Relaxed surfaces of PbPr3Mn4O12 (Pm)

Miller indices refer to the conventional cell with roughly a = 5.6 Å, b = 7.9 Å, c = 5.6 Å, beta = 90.9°. A slab's termination, or an adsorbate's site, needn't be the most stable one. Unless it was free, the lattice is the bulk crystal's, which may come from another functional.

A (001) slab with O added as an adsorbate (8 Mn, 25 O, 2 Pb and 6 Pr atoms, net moment 28 μB), relaxed in RPBE with the first 28 atoms held:
41
Lattice="5.5795 0 0 0 7.878 0 0 0 26.4019" pbc="T T F"
O 1.315 2.198 6.785
O 1.315 5.68 6.785
Pb 0.289 0 7.137
O 3.319 3.939 7.825
O 2.465 0 7.948
Mn 2.77 2.031 7.866
Mn 2.77 5.847 7.866
Pr 0.152 3.939 8.014
O 4.393 1.698 9.028
O 4.393 6.18 9.028
O 1.563 2.307 9.484
O 1.563 5.571 9.484
Pr 2.862 0 10.388
O 5.219 3.939 10.53
O 0.427 0 10.598
Mn 0.017 1.968 10.608
Mn 0.017 5.91 10.608
Pr 2.788 3.939 10.776
O 3.982 1.732 11.767
O 3.982 6.146 11.767
O 1.284 2.332 12.135
O 1.284 5.546 12.135
Pb 5.574 0 13.299
O 3.235 3.939 13.301
Mn 2.823 1.972 13.382
Mn 2.823 5.906 13.382
O 2.519 0 13.504
Pr 0.086 3.939 13.606
O 4.374 1.837 14.47
O 4.236 6.042 14.623
O 1.592 5.568 14.781
O 1.659 2.315 14.997
O 0.41 0.053 16.087
Mn 5.482 1.951 16.13
O 5.395 3.934 16.091
Pr 2.875 7.792 16.103
Pr 2.988 4.106 16.313
Mn 0.146 5.979 16.373
O 3.932 1.857 17.094
O 4.241 6.094 17.276
O 1.572 5.851 17.362

A (001) slab (8 Mn, 24 O, 2 Pb and 6 Pr atoms, net moment 30 μB), relaxed in RPBE with the first 28 atoms held:
40
Lattice="5.5795 0 0 0 7.878 0 0 0 26.4019" pbc="T T F"
O 1.315 2.198 6.785
O 1.315 5.68 6.785
Pb 0.289 0 7.137
O 3.319 3.939 7.825
O 2.465 0 7.948
Mn 2.77 2.031 7.866
Mn 2.77 5.847 7.866
Pr 0.152 3.939 8.014
O 4.393 1.698 9.028
O 4.393 6.18 9.028
O 1.563 2.307 9.484
O 1.563 5.571 9.484
Pr 2.862 0 10.388
O 5.219 3.939 10.53
O 0.427 0 10.598
Mn 0.017 1.968 10.608
Mn 0.017 5.91 10.608
Pr 2.788 3.939 10.776
O 3.982 1.732 11.767
O 3.982 6.146 11.767
O 1.284 2.332 12.135
O 1.284 5.546 12.135
Pb 5.574 0 13.299
O 3.235 3.939 13.301
Mn 2.823 1.972 13.382
Mn 2.823 5.906 13.382
O 2.519 0 13.504
Pr 0.086 3.939 13.606
O 4.325 1.85 14.562
O 4.325 6.028 14.56
O 1.594 2.258 15.055
O 1.595 5.619 15.055
Pr 2.871 7.877 16.001
Mn 5.522 1.915 16.233
Pr 3.062 3.938 16.201
O 5.415 3.939 16.163
Mn 5.522 5.962 16.232
O 0.471 -0.001 16.352
O 3.919 1.846 17.172
O 3.92 6.03 17.172

A (001) slab with CO added as an adsorbate (1 C, 8 Mn, 25 O, 2 Pb and 6 Pr atoms, net moment 28 μB), relaxed in RPBE with the first 28 atoms held:
42
Lattice="5.5795 0 0 0 7.878 0 0 0 26.4019" pbc="T T F"
O 1.315 2.198 6.785
O 1.315 5.68 6.785
Pb 0.289 0 7.137
O 3.319 3.939 7.825
O 2.465 0 7.948
Mn 2.77 2.031 7.866
Mn 2.77 5.847 7.866
Pr 0.152 3.939 8.014
O 4.393 1.698 9.028
O 4.393 6.18 9.028
O 1.563 2.307 9.484
O 1.563 5.571 9.484
Pr 2.862 0 10.388
O 5.219 3.939 10.53
O 0.427 0 10.598
Mn 0.017 1.968 10.608
Mn 0.017 5.91 10.608
Pr 2.788 3.939 10.776
O 3.982 1.732 11.767
O 3.982 6.146 11.767
O 1.284 2.332 12.135
O 1.284 5.546 12.135
Pb 5.574 0 13.299
O 3.235 3.939 13.301
Mn 2.823 1.972 13.382
Mn 2.823 5.906 13.382
O 2.519 0 13.504
Pr 0.086 3.939 13.606
O 4.304 6.053 14.53
O 4.384 1.828 14.619
O 1.613 5.607 15.019
O 1.608 2.26 15.077
Pr 2.88 0.016 15.958
O 5.358 3.994 16.061
Pr 3.04 3.944 16.186
Mn 5.501 5.976 16.189
O 0.416 7.827 16.173
Mn 5.554 1.943 16.308
O 3.925 6.058 17.147
O 3.951 1.854 17.189
C 0.739 2.094 18.013
O 1.036 2.204 19.128

A (001) slab with CO added as an adsorbate (1 C, 8 Mn, 25 O, 2 Pb and 6 Pr atoms, net moment 30 μB), relaxed in RPBE with the first 28 atoms held:
42
Lattice="5.5795 0 0 0 7.878 0 0 0 26.4019" pbc="T T F"
O 3.915 1.845 6.732
O 3.915 6.033 6.732
O 0.467 0 7.55
Mn 5.521 1.916 7.672
Pr 3.06 3.939 7.693
O 5.418 3.939 7.733
Mn 5.521 5.962 7.672
Pr 2.867 0 7.899
O 1.59 2.258 8.846
O 1.59 5.62 8.846
O 4.323 1.85 9.343
O 4.323 6.028 9.343
Pr 0.086 3.939 10.296
O 2.519 0 10.397
Mn 2.823 1.972 10.519
Mn 2.823 5.906 10.519
Pb 5.574 0 10.603
O 3.235 3.939 10.601
O 1.284 2.332 11.767
O 1.284 5.546 11.767
O 3.982 1.732 12.135
O 3.982 6.146 12.135
Pr 2.788 3.939 13.126
O 0.427 0 13.304
Mn 0.017 1.968 13.294
Mn 0.017 5.91 13.294
O 5.219 3.939 13.372
Pr 2.862 0 13.514
O 1.56 2.307 14.419
O 1.561 5.572 14.418
O 4.385 1.698 14.876
O 4.388 6.18 14.878
Pr 0.145 3.939 15.887
O 2.459 0 15.953
Mn 2.763 2.029 16.035
Mn 2.765 5.848 16.035
O 3.312 3.938 16.075
Pb 0.277 7.873 16.761
O 1.309 2.199 17.118
O 1.311 5.677 17.117
C 3.643 5.643 19.915
O 3.032 5.225 20.781
